Relaxed structures from a DFT study of interstitial H in amorphous InGaZnO4 of low density (4.75 g/cm³)

They can include metastable forms and reference structures, such as a clean host or a free molecule. Learned potentials proposed many of the starting structures, and made any amorphous part.

A periodic cell (Ga24HIn24O96Zn24, charge +1), relaxed in HSE06:
169
Lattice="13.7357 0 0 0 13.7357 0 0 0 13.7357" pbc="T T T"
Ga 9.771 1.933 0.044
O 13.141 3.227 0.049
O 12.305 10.067 0.002
O 7.958 1.322 0.183
Ga 9.308 5.095 0.162
O 9.323 9.654 0.244
Ga 13.162 11.675 0.239
O 8.952 12.504 0.263
O 6.571 7.675 0.415
Ga 6.234 5.887 0.505
O 10.22 3.575 0.781
In 1.475 3.547 0.857
Zn 8.411 8.091 0.888
O 11.948 12.842 0.949
Zn 2.784 8.756 1.025
O 6.144 11.297 0.994
In 4.227 1.828 1.112
O 1.959 5.632 1.059
O 1.049 11.473 1.051
Ga 12.061 3.881 1.443
O 9.167 6.418 1.416
Zn 5.898 9.239 1.357
O 4.021 13.442 1.424
O 0.916 8.771 1.488
In 8.385 11.024 1.548
O 0.618 0.782 1.592
Zn 2.047 13.149 1.569
O 11.773 5.683 1.713
In 0.137 6.41 1.691
O 9.916 1.065 1.979
Zn 7.905 0.893 2.152
O 4.181 9.199 2.176
O 2.781 2.81 2.285
O 6.236 5.412 2.323
O 0.144 4.208 2.35
Ga 10.797 13.266 2.352
O 7.67 9.323 2.484
Zn 5.451 12.232 2.659
O 8.144 2.756 2.796
Ga 10.348 6.116 2.803
O 5.33 2.62 2.853
In 0.857 10.456 2.938
O 9.781 11.82 2.901
O 11.71 2.872 2.977
Ga 6.728 3.806 3.067
O 6.636 13.65 3.114
Zn 3.739 3.976 3.31
Zn 0.114 0.126 3.393
Ga 9.896 2.778 3.375
O 1.516 12.491 3.519
O 13.618 7.013 3.576
O 12.661 10.159 3.575
O 10.445 7.637 3.793
O 12.005 13.163 3.755
O 9.743 4.716 3.896
Zn 12.284 8.336 3.911
Zn 8.632 8.634 4.013
Ga 3.99 9.529 3.964
In 13.415 3.301 4.102
In 5.832 6.544 4.068
O 4.56 11.3 4.083
Zn 5.58 1.065 4.205
O 4.144 5.353 4.398
O 2.189 9.826 4.431
In 11.067 11.148 4.402
O 7.76 6.977 4.578
O 4.643 8.067 4.836
O 13.632 1.418 4.949
O 10.034 1.699 4.882
O 6.822 4.491 4.853
O 3.824 0.496 4.954
In 2.989 12.333 5.005
Zn 11.673 0.689 5.16
Ga 8.547 5.351 5.191
Ga 0 6.516 5.342
O 9.705 9.701 5.347
O 13.558 4.676 5.558
Zn 3.396 6.637 5.599
O 1.59 7.203 5.891
O 12.447 7.732 5.879
O 5.731 1.896 6.018
In 10.467 7.887 6.199
O 11.163 11.846 6.286
Ga 6.63 3.424 6.413
Zn 1.786 9.625 6.356
Ga 3.877 1.459 6.508
O 8.473 3.7 6.635
O 9.451 6.171 6.585
Zn 0.401 0.903 6.813
O 2.504 11.43 6.758
In 9.789 2.13 6.855
O 11.472 0.793 7.123
Zn 10.01 10.629 7.255
O 2.39 0.547 7.37
Zn 13.197 4.064 7.373
O 3.612 6.248 7.515
O 3.478 2.871 7.555
O 11.228 3.591 7.605
O 13.623 12.908 7.616
Ga 11.806 12.789 7.762
O 6.111 4.175 7.977
In 1.723 6.931 7.987
O 10.051 8.886 8.027
O 1.335 8.965 8.037
O 0.068 2.342 8.183
In 9.736 4.949 8.193
O 13.716 5.735 8.159
In 1.757 12.434 8.417
In 4.112 4.611 8.565
O 10.479 11.854 8.751
O 9.585 1.687 8.893
In 11.784 1.989 9.038
In 2.094 2.115 8.999
O 10.914 6.179 9.442
O 2.277 4.17 9.574
Ga 12.766 6.168 9.64
Ga 6.775 3.848 9.685
O 8.509 4.438 9.771
In 10.816 8.283 9.76
O 11.885 0.004 9.9
O 12.857 8.017 9.939
O 1.606 0.257 10.029
O 1.59 11.106 9.995
O 1.87 7.113 10.087
In 0.962 9.056 10.079
O 6.85 2.049 10.3
Ga 8.669 1.651 10.444
O 5.213 4.466 10.435
Ga 10.409 12.655 10.364
O 11.58 3.221 10.629
Ga 1.574 5.432 10.719
Zn 13.56 0.023 10.788
O 3.586 1.905 10.805
O 8.919 13.602 11.006
Zn 9.995 4.208 11.12
O 13.504 5.234 11.064
Zn 5.34 1.17 11.247
Zn 13.044 3.451 11.799
O 10.693 8.435 11.774
O 10.702 11.534 11.818
Ga 2.26 1.099 11.894
O 0.41 1.647 11.896
O 9 2.654 12.005
In 4.099 3.708 12.045
In 1.76 11.527 12.001
O 0.833 9.64 12.117
O 5.823 13.194 12.052
O 2.442 4.965 12.235
O 10.277 5.555 12.443
O 13.661 12.696 12.505
Zn 11.592 6.848 12.629
O 2.803 13.218 12.638
H 3.711 9.668 12.711
In 7.703 13.345 12.703
Ga 10.66 9.937 12.793
O 3.543 10.628 12.827
O 11.163 1.026 13.009
Zn 7.208 2.939 13.009
O 5.388 2.3 13.062
O 3.266 7.938 13.179
Zn 10.661 12.912 13.174
O 2.702 2.344 13.35
O 7.537 4.746 13.541
Ga 3.112 6.201 13.457
O 13.179 7.179 13.546
In 4.614 12.272 13.462
O 4.675 5.196 13.583
Ga 0.044 8.88 13.554
In 13.147 0.987 13.681

A periodic cell (Ga24HIn24O96Zn24, charge +1), relaxed in r2SCAN:
169
Lattice="13.7357 0 0 0 13.7357 0 0 0 13.7357" pbc="T T T"
O 12.239 10.088 0.001
Ga 9.746 1.875 0.078
O 13.083 3.22 0.091
O 4.653 4.967 0.078
O 7.937 1.249 0.224
Ga 9.304 5.058 0.204
O 9.198 9.608 0.178
Ga 13.12 11.688 0.19
O 6.608 7.45 0.291
O 9.144 12.468 0.294
Ga 6.277 5.674 0.534
Zn 2.71 9.384 0.45
O 10.206 3.535 0.809
Zn 5.158 8.446 0.806
O 6.414 11.901 0.78
O 11.982 12.927 0.892
In 1.371 3.317 1.032
O 1.846 5.448 1.005
Zn 8.3 8.093 1.013
O 1.036 11.571 0.964
In 4.259 1.896 1.123
O 1.003 8.858 1.325
O 9.133 6.397 1.444
O 4.017 13.525 1.442
Ga 12.013 3.85 1.5
In 8.332 10.999 1.543
Zn 2.053 13.239 1.511
O 0.655 0.953 1.558
In 0.113 6.358 1.647
O 11.746 5.668 1.727
O 4.119 9.525 1.902
O 9.915 1.064 1.978
Zn 7.896 0.877 2.185
Ga 10.755 13.221 2.269
O 2.806 2.759 2.403
O 0.088 4.194 2.45
O 6.35 5.407 2.371
O 7.736 9.285 2.529
Zn 5.486 12.344 2.545
O 8.153 2.735 2.834
Ga 10.322 6.103 2.827
In 0.921 10.463 2.83
O 5.347 2.648 2.896
O 9.794 11.777 2.889
O 11.687 2.836 3.035
Ga 6.761 3.796 3.142
O 6.684 13.67 3.221
Zn 0.103 0.177 3.35
Ga 9.886 2.73 3.422
Zn 3.763 3.976 3.373
O 1.505 12.546 3.433
O 13.704 7.1 3.504
O 12.72 10.176 3.511
Ga 4.051 9.618 3.723
O 12.011 13.182 3.672
O 10.502 7.62 3.824
O 9.759 4.698 3.941
Zn 12.309 8.37 3.852
Zn 8.707 8.678 4.027
O 4.614 11.38 3.964
In 5.914 6.592 4.059
Zn 5.579 1.069 4.232
In 13.347 3.305 4.213
O 4.191 5.395 4.405
O 2.27 9.916 4.355
In 11.138 11.178 4.365
O 7.834 7.01 4.635
O 4.635 8.128 4.628
O 3.817 0.511 4.944
O 10.006 1.641 4.923
O 6.847 4.525 4.902
In 2.993 12.321 4.916
O 13.6 1.394 4.969
Zn 11.615 0.563 5.181
Ga 8.585 5.362 5.242
Ga 0.059 6.575 5.256
O 9.804 9.726 5.353
Zn 3.436 6.734 5.53
O 13.606 4.758 5.612
O 1.634 7.325 5.838
O 12.542 7.79 5.853
O 5.722 1.925 6.033
In 10.547 7.885 6.193
O 11.165 12 6.228
Zn 1.845 9.623 6.283
Ga 6.642 3.436 6.438
Ga 3.859 1.489 6.485
O 9.519 6.179 6.621
O 8.491 3.716 6.683
O 2.485 11.442 6.71
Zn 0.354 0.926 6.817
In 9.795 2.127 6.896
O 11.503 0.846 7.153
Zn 10.057 10.677 7.176
O 2.374 0.591 7.356
Zn 13.206 4.116 7.416
O 3.461 2.924 7.516
O 3.607 6.311 7.499
O 11.252 3.623 7.627
O 13.616 12.927 7.628
Ga 11.798 12.838 7.802
In 1.702 6.959 7.923
O 6.133 4.221 7.99
O 10.152 8.944 7.995
O 1.427 8.994 8.044
O 0.067 2.383 8.19
In 9.742 4.955 8.244
O 0.055 5.742 8.3
In 1.777 12.485 8.378
In 4.135 4.638 8.541
O 10.438 11.868 8.706
O 9.581 1.699 8.961
In 2.094 2.142 8.978
In 11.786 2.019 9.086
O 2.259 4.231 9.513
O 10.914 6.232 9.469
Ga 6.787 3.858 9.708
Ga 12.728 6.16 9.72
O 8.495 4.503 9.822
In 10.831 8.347 9.764
O 12.903 8.029 9.915
O 11.853 13.727 9.883
O 1.598 0.301 10.014
In 0.847 9.245 10.023
O 1.518 11.221 10.011
O 1.981 7.196 10.2
O 6.832 2.055 10.289
Ga 10.335 12.638 10.341
O 5.225 4.511 10.438
Ga 8.62 1.534 10.498
O 11.605 3.365 10.602
H 2.866 7.363 10.559
Zn 13.559 0.027 10.735
Ga 1.561 5.366 10.74
O 3.573 1.968 10.775
O 8.864 13.514 11.096
Zn 5.319 1.145 11.21
Zn 9.931 4.154 11.164
O 13.531 5.292 11.157
O 10.744 11.486 11.747
O 10.727 8.44 11.779
Ga 2.224 1.212 11.888
O 0.365 1.711 11.86
Zn 12.989 3.478 11.871
O 8.99 2.596 12.014
O 5.79 13.187 11.951
In 4.138 3.711 12.062
O 2.697 5.212 12.097
O 0.855 9.617 12.111
In 1.767 11.6 12.056
O 13.609 12.718 12.445
O 10.24 5.525 12.461
Zn 11.504 6.842 12.684
O 2.712 13.377 12.692
Ga 10.57 9.95 12.8
O 11.146 1.069 12.93
In 7.569 13.139 12.944
O 5.384 2.24 13.038
Zn 7.211 2.808 12.974
O 3.428 10.722 12.977
Zn 10.689 12.948 13.027
O 2.691 2.461 13.341
In 4.542 12.359 13.42
O 7.566 4.598 13.543
O 13.112 7.181 13.547
O 3.606 7.793 13.505
Ga 13.685 8.89 13.522
In 13.11 0.972 13.647
Ga 3.151 6.088 13.662

A periodic cell (Ga24HIn24O96Zn24, charge +1), relaxed in HSE06:
169
Lattice="13.7357 0 0 0 13.7357 0 0 0 13.7357" pbc="T T T"
Ga 9.751 1.863 0.089
O 13.089 3.211 0.1
O 4.642 4.987 0.07
O 7.944 1.232 0.225
Ga 9.297 5.049 0.207
O 9.211 9.606 0.151
Ga 13.146 11.686 0.192
O 6.603 7.438 0.286
O 9.14 12.452 0.267
Ga 6.269 5.668 0.541
Zn 2.701 9.39 0.466
Zn 5.136 8.441 0.748
O 10.209 3.53 0.797
O 6.418 11.898 0.772
O 11.992 12.915 0.885
In 1.375 3.333 1.024
O 1.807 5.46 0.964
Zn 8.296 8.094 0.991
O 1.029 11.574 1.02
In 4.25 1.895 1.116
O 0.986 8.881 1.326
O 9.143 6.398 1.434
O 4.011 13.533 1.419
Ga 12.008 3.84 1.498
In 8.356 10.989 1.518
O 0.648 0.935 1.571
In 0.09 6.353 1.641
Zn 2.054 13.228 1.563
O 11.744 5.652 1.742
O 4.114 9.48 1.909
O 9.923 1.049 1.975
Zn 7.913 0.877 2.199
Ga 10.77 13.214 2.261
O 2.818 2.782 2.376
O 0.092 4.178 2.447
O 6.332 5.402 2.381
O 7.764 9.295 2.509
Zn 5.506 12.338 2.542
O 8.162 2.745 2.829
Ga 10.317 6.108 2.825
O 5.355 2.641 2.896
In 0.907 10.459 2.859
O 9.811 11.767 2.867
O 11.669 2.858 3.046
Ga 6.763 3.793 3.146
O 6.692 13.668 3.229
Zn 0.102 0.166 3.374
Zn 3.789 3.965 3.378
Ga 9.877 2.763 3.452
O 13.688 7.085 3.494
O 1.513 12.541 3.476
O 12.719 10.174 3.553
Ga 4.044 9.602 3.722
O 12.002 13.181 3.677
O 10.488 7.619 3.823
O 9.743 4.717 3.948
Zn 12.301 8.361 3.863
Zn 8.691 8.676 4.03
O 4.604 11.367 3.951
In 5.902 6.581 4.07
In 13.34 3.303 4.202
Zn 5.598 1.064 4.254
O 4.205 5.38 4.426
O 2.267 9.906 4.365
In 11.126 11.18 4.364
O 7.807 7.012 4.649
O 4.635 8.118 4.628
O 9.993 1.67 4.943
O 6.859 4.51 4.907
In 3.02 12.321 4.925
O 3.839 0.5 4.973
O 13.587 1.407 4.967
Zn 11.595 0.58 5.171
Ga 0.048 6.555 5.245
Ga 8.575 5.378 5.252
O 9.799 9.724 5.354
Zn 3.442 6.721 5.547
O 13.572 4.742 5.601
O 1.625 7.263 5.838
O 12.521 7.756 5.848
O 5.737 1.921 6.057
In 10.539 7.894 6.196
O 11.143 12.003 6.216
Zn 1.864 9.665 6.307
Ga 3.874 1.484 6.506
Ga 6.651 3.437 6.45
O 9.51 6.194 6.629
O 8.493 3.722 6.697
O 2.51 11.474 6.724
Zn 0.341 0.937 6.823
In 9.796 2.141 6.914
O 11.499 0.853 7.152
Zn 10.027 10.69 7.175
O 2.371 0.606 7.358
Zn 13.196 4.122 7.417
O 3.482 2.916 7.536
O 3.61 6.311 7.525
O 11.238 3.63 7.65
O 13.609 12.919 7.612
Ga 11.792 12.842 7.779
In 1.705 6.956 7.912
O 6.132 4.223 7.994
O 1.437 8.982 8.041
O 10.159 8.951 7.993
O 0.059 2.389 8.196
In 9.742 4.975 8.246
O 0.069 5.744 8.305
In 1.768 12.509 8.377
In 4.139 4.636 8.547
O 10.44 11.887 8.696
O 9.579 1.69 8.96
In 2.09 2.147 8.971
In 11.778 2.019 9.09
O 2.266 4.224 9.505
O 10.933 6.243 9.454
Ga 6.792 3.865 9.707
Ga 12.745 6.176 9.717
In 10.843 8.345 9.746
O 8.502 4.505 9.813
O 11.855 0.005 9.888
O 12.911 8.045 9.901
O 1.583 0.316 9.991
In 0.86 9.246 10.015
O 1.54 11.215 9.99
O 1.983 7.194 10.191
O 6.834 2.061 10.282
Ga 10.338 12.652 10.329
O 5.228 4.507 10.44
Ga 8.614 1.53 10.494
H 2.867 7.358 10.542
O 11.603 3.344 10.614
Ga 1.569 5.363 10.722
Zn 13.558 0.027 10.755
O 3.568 1.976 10.78
O 13.543 5.287 11.139
O 8.862 13.512 11.085
Zn 5.317 1.146 11.199
Zn 9.931 4.143 11.172
O 10.721 8.461 11.748
O 10.751 11.502 11.729
Ga 2.23 1.214 11.889
O 0.372 1.696 11.883
Zn 12.993 3.473 11.873
O 8.985 2.582 12.013
In 1.794 11.594 12.025
O 5.802 13.194 11.956
In 4.143 3.711 12.062
O 2.701 5.199 12.079
O 0.862 9.618 12.101
O 10.226 5.525 12.467
O 13.652 12.704 12.454
O 2.751 13.364 12.62
Zn 11.462 6.873 12.688
Ga 10.577 9.965 12.774
In 7.572 13.136 12.939
O 11.16 1.066 12.954
O 5.377 2.251 13.046
Zn 7.215 2.796 12.99
O 3.426 10.738 12.997
Zn 10.698 12.945 13.029
O 2.686 2.458 13.344
In 4.547 12.37 13.409
O 3.575 7.796 13.479
Ga 13.686 8.894 13.514
O 7.558 4.586 13.569
Ga 3.134 6.09 13.638
O 13.074 7.201 13.565
In 13.121 0.97 13.662
O 12.249 10.101 13.707

A periodic cell (Ga24HIn24O96Zn24, charge +1), relaxed in r2SCAN:
169
Lattice="13.7357 0 0 0 13.7357 0 0 0 13.7357" pbc="T T T"
Ga 9.743 1.868 0.086
O 13.093 3.226 0.089
O 4.682 4.988 0.073
O 7.929 1.246 0.24
Ga 9.334 5.061 0.218
O 9.212 9.607 0.213
Ga 13.144 11.7 0.186
O 6.64 7.465 0.28
O 9.141 12.457 0.3
Ga 6.309 5.68 0.546
Zn 5.124 8.408 0.652
O 10.207 3.522 0.823
O 6.401 11.868 0.8
O 11.993 12.925 0.89
In 1.377 3.293 1.05
Zn 8.322 8.092 1.05
O 1.06 11.581 0.951
In 4.283 1.914 1.136
O 1.899 5.443 1.132
O 1.08 8.863 1.317
Ga 12.011 3.819 1.511
O 9.147 6.393 1.464
Zn 2.061 13.26 1.484
O 4.039 13.539 1.46
O 0.653 0.955 1.552
In 8.343 10.997 1.567
In 0.103 6.293 1.695
O 11.748 5.633 1.77
O 9.914 1.051 1.986
H 3.255 8.452 2.06
O 4.008 9.065 2.121
Zn 7.907 0.887 2.204
Ga 10.771 13.219 2.276
O 2.816 2.741 2.424
O 6.392 5.441 2.383
O 0.085 4.152 2.462
Zn 5.502 12.398 2.547
O 7.73 9.286 2.557
In 0.963 10.465 2.81
O 5.362 2.681 2.898
O 8.158 2.736 2.876
Ga 10.327 6.098 2.858
O 9.818 11.769 2.896
O 11.687 2.806 3.048
Ga 6.778 3.825 3.16
Zn 3.754 4.017 3.333
O 6.692 13.694 3.253
Zn 0.116 0.178 3.354
O 1.528 12.544 3.42
Ga 9.892 2.728 3.458
O 0.015 7.089 3.532
O 12.756 10.169 3.481
O 12.03 13.176 3.671
O 10.528 7.629 3.826
Zn 12.352 8.361 3.861
O 4.578 11.355 3.885
O 9.768 4.692 3.972
Zn 8.741 8.679 4.04
Ga 4.074 9.594 3.954
In 5.949 6.609 4.1
Zn 5.594 1.119 4.25
In 13.338 3.281 4.238
O 4.173 5.485 4.291
O 2.264 9.892 4.389
In 11.183 11.168 4.363
O 7.876 7.01 4.654
O 4.723 8.146 4.824
O 10.018 1.626 4.948
O 6.83 4.553 4.925
In 2.991 12.353 4.92
O 3.844 0.515 4.968
O 13.617 1.368 4.985
Zn 11.617 0.52 5.21
Ga 8.604 5.353 5.287
Ga 0.086 6.566 5.304
O 9.839 9.738 5.356
O 13.597 4.742 5.612
Zn 3.457 6.689 5.578
O 12.565 7.811 5.843
O 1.663 7.298 5.871
O 5.732 1.944 6.051
In 10.579 7.894 6.212
O 11.196 12.03 6.217
Zn 1.814 9.63 6.308
Ga 3.871 1.486 6.521
Ga 6.65 3.454 6.465
O 9.549 6.191 6.648
O 8.503 3.737 6.676
O 2.52 11.454 6.704
Zn 0.378 0.92 6.842
In 9.813 2.146 6.913
O 11.528 0.853 7.174
Zn 10.08 10.694 7.167
O 2.389 0.581 7.388
Zn 13.226 4.125 7.441
O 3.65 6.27 7.483
O 3.488 2.917 7.557
O 11.264 3.624 7.649
O 13.638 12.918 7.66
Ga 11.818 12.844 7.822
O 6.148 4.227 8.02
In 1.766 6.984 7.982
O 1.38 9.031 8.025
O 10.181 8.967 8
O 0.087 2.382 8.211
O 0.014 5.802 8.207
In 9.797 4.992 8.285
In 1.794 12.445 8.401
In 4.143 4.647 8.592
O 10.439 11.88 8.7
O 9.594 1.689 8.967
In 2.107 2.151 9.011
In 11.802 2.022 9.099
O 10.971 6.266 9.488
O 2.292 4.23 9.582
Ga 6.816 3.868 9.727
Ga 12.811 6.231 9.704
O 8.532 4.494 9.837
In 10.879 8.383 9.77
O 11.858 13.718 9.891
O 1.621 0.262 10.047
O 12.925 8.087 10.015
O 1.594 11.143 10.034
O 1.955 7.188 10.092
In 1.026 9.109 10.091
O 6.85 2.056 10.287
Ga 10.339 12.634 10.343
Ga 8.634 1.535 10.502
O 5.256 4.505 10.477
Zn 13.562 0.048 10.73
O 11.621 3.313 10.652
Ga 1.633 5.51 10.736
O 3.583 1.952 10.795
O 13.567 5.309 11.132
O 8.87 13.511 11.1
Zn 5.345 1.166 11.209
Zn 9.964 4.131 11.185
Zn 13.067 3.534 11.849
O 10.705 8.434 11.793
O 10.733 11.477 11.75
Ga 2.234 1.22 11.912
O 0.382 1.714 11.865
O 8.99 2.586 12.029
In 1.79 11.661 12.02
O 5.81 13.204 11.954
In 4.125 3.712 12.057
O 2.58 5.097 12.203
O 0.982 9.573 12.248
O 13.622 12.71 12.429
O 10.272 5.506 12.475
Zn 11.539 6.833 12.624
O 2.714 13.393 12.748
Ga 10.557 9.942 12.804
O 11.137 1.054 12.936
O 3.499 10.753 12.943
In 7.59 13.143 12.938
O 5.392 2.254 13.043
Zn 7.218 2.817 12.983
Zn 10.694 12.933 13.036
O 2.708 2.44 13.374
In 4.565 12.411 13.425
O 3.567 7.749 13.516
In 13.101 0.994 13.639
O 7.592 4.602 13.559
O 13.101 7.158 13.6
Ga 13.631 8.871 13.592
Ga 3.131 6.024 13.68
Zn 2.51 9.312 13.678
O 12.243 10.104 13.731

A periodic cell (Ga24HIn24O96Zn24, charge +1), relaxed in HSE06:
169
Lattice="13.7357 0 0 0 13.7357 0 0 0 13.7357" pbc="T T T"
Ga 9.746 1.851 0.098
O 13.092 3.214 0.1
O 4.669 5.001 0.08
O 7.934 1.228 0.24
Ga 9.322 5.049 0.224
O 9.223 9.602 0.186
Ga 13.169 11.699 0.179
O 6.631 7.454 0.282
O 9.132 12.435 0.27
Ga 6.298 5.676 0.558
Zn 5.114 8.418 0.603
O 10.206 3.513 0.81
O 6.4 11.861 0.79
O 12.005 12.913 0.877
Zn 8.319 8.091 1.029
O 1.054 11.588 0.997
In 4.275 1.913 1.129
In 1.375 3.292 1.052
O 1.845 5.439 1.073
O 1.073 8.894 1.315
O 4.035 13.544 1.436
Ga 11.999 3.803 1.511
O 9.154 6.392 1.457
In 8.367 10.985 1.542
Zn 2.061 13.252 1.527
O 0.646 0.942 1.559
In 0.074 6.274 1.691
O 11.74 5.61 1.787
O 9.922 1.028 1.972
H 3.265 8.463 2.039
O 4.025 9.057 2.117
Zn 7.928 0.885 2.217
Ga 10.79 13.209 2.265
O 2.828 2.755 2.403
O 6.38 5.434 2.397
O 0.082 4.129 2.463
O 7.759 9.296 2.54
Zn 5.52 12.389 2.541
In 0.952 10.465 2.832
O 5.371 2.671 2.899
O 8.169 2.744 2.873
Ga 10.319 6.102 2.859
O 9.839 11.754 2.871
O 11.662 2.825 3.062
Ga 6.781 3.819 3.166
Zn 3.782 3.995 3.349
O 6.7 13.688 3.256
Zn 0.117 0.169 3.376
Ga 9.88 2.769 3.502
O 13.731 7.07 3.521
O 12.761 10.167 3.527
O 1.537 12.542 3.455
O 12.023 13.175 3.673
O 10.514 7.629 3.825
Zn 12.344 8.351 3.872
Ga 4.071 9.586 3.944
O 4.577 11.347 3.883
O 9.75 4.713 3.987
Zn 8.724 8.675 4.047
In 5.939 6.595 4.112
In 13.323 3.277 4.233
Zn 5.612 1.107 4.27
O 4.189 5.46 4.322
O 2.267 9.889 4.393
In 11.172 11.169 4.362
O 7.849 7.011 4.677
O 4.72 8.136 4.809
O 6.841 4.537 4.931
In 3.018 12.355 4.923
O 3.862 0.507 4.992
O 13.604 1.38 4.983
O 10.003 1.652 4.973
Zn 11.589 0.524 5.204
Ga 8.593 5.368 5.307
Ga 0.074 6.546 5.293
O 9.838 9.736 5.359
O 13.559 4.727 5.604
Zn 3.463 6.675 5.594
O 12.544 7.775 5.839
O 1.654 7.234 5.87
O 5.747 1.935 6.073
In 10.572 7.903 6.218
O 11.172 12.043 6.202
Zn 1.834 9.678 6.326
Ga 3.885 1.481 6.539
Ga 6.658 3.45 6.475
O 8.505 3.743 6.687
O 9.542 6.207 6.662
O 2.539 11.489 6.712
Zn 0.362 0.932 6.849
In 9.814 2.162 6.935
O 11.526 0.863 7.175
Zn 10.053 10.708 7.166
O 2.387 0.597 7.389
Zn 13.217 4.131 7.444
O 3.656 6.273 7.507
O 3.506 2.909 7.573
O 13.632 12.911 7.643
O 11.25 3.632 7.675
Ga 11.813 12.85 7.801
O 6.148 4.227 8.023
In 1.768 6.981 7.971
O 1.396 9.021 8.015
O 10.191 8.976 8
O 0.08 2.387 8.221
O 0.029 5.799 8.217
In 9.804 5.013 8.294
In 1.786 12.471 8.396
In 4.15 4.646 8.595
O 10.442 11.899 8.689
O 9.593 1.681 8.968
In 2.106 2.157 9.004
In 11.795 2.023 9.106
O 10.992 6.279 9.48
O 2.301 4.226 9.567
Ga 6.822 3.873 9.723
Ga 12.832 6.245 9.707
O 8.54 4.495 9.829
In 10.894 8.382 9.754
O 11.862 13.731 9.893
O 1.611 0.277 10.022
O 12.933 8.104 9.996
O 1.612 11.14 10.009
O 1.94 7.19 10.077
In 1.036 9.111 10.075
O 6.852 2.061 10.278
Ga 10.343 12.646 10.33
Ga 8.627 1.53 10.499
O 5.262 4.5 10.476
Zn 13.565 0.047 10.744
O 11.621 3.3 10.66
Ga 1.645 5.506 10.716
O 3.578 1.962 10.802
O 13.585 5.304 11.12
O 8.868 13.508 11.089
Zn 5.341 1.167 11.197
Zn 9.963 4.12 11.197
O 10.741 11.491 11.734
O 10.704 8.455 11.764
Ga 2.239 1.227 11.919
O 0.389 1.7 11.885
Zn 13.068 3.533 11.853
O 8.983 2.571 12.028
In 1.818 11.66 11.983
O 5.819 13.21 11.958
In 4.136 3.715 12.058
O 2.616 5.109 12.169
O 0.981 9.577 12.239
O 13.663 12.691 12.427
O 10.253 5.506 12.484
Zn 11.49 6.864 12.642
O 2.749 13.383 12.687
Ga 10.565 9.958 12.781
O 3.502 10.763 12.94
In 7.591 13.139 12.93
O 11.148 1.05 12.954
Zn 7.221 2.805 13.001
Zn 10.698 12.93 13.038
O 5.384 2.264 13.051
O 2.702 2.443 13.378
In 4.569 12.415 13.414
O 3.54 7.751 13.524
In 13.107 0.992 13.648
O 7.579 4.591 13.585
O 13.055 7.181 13.63
Ga 13.631 8.876 13.59
Ga 3.116 6.024 13.665
Zn 2.497 9.328 13.673
O 12.25 10.116 13.707
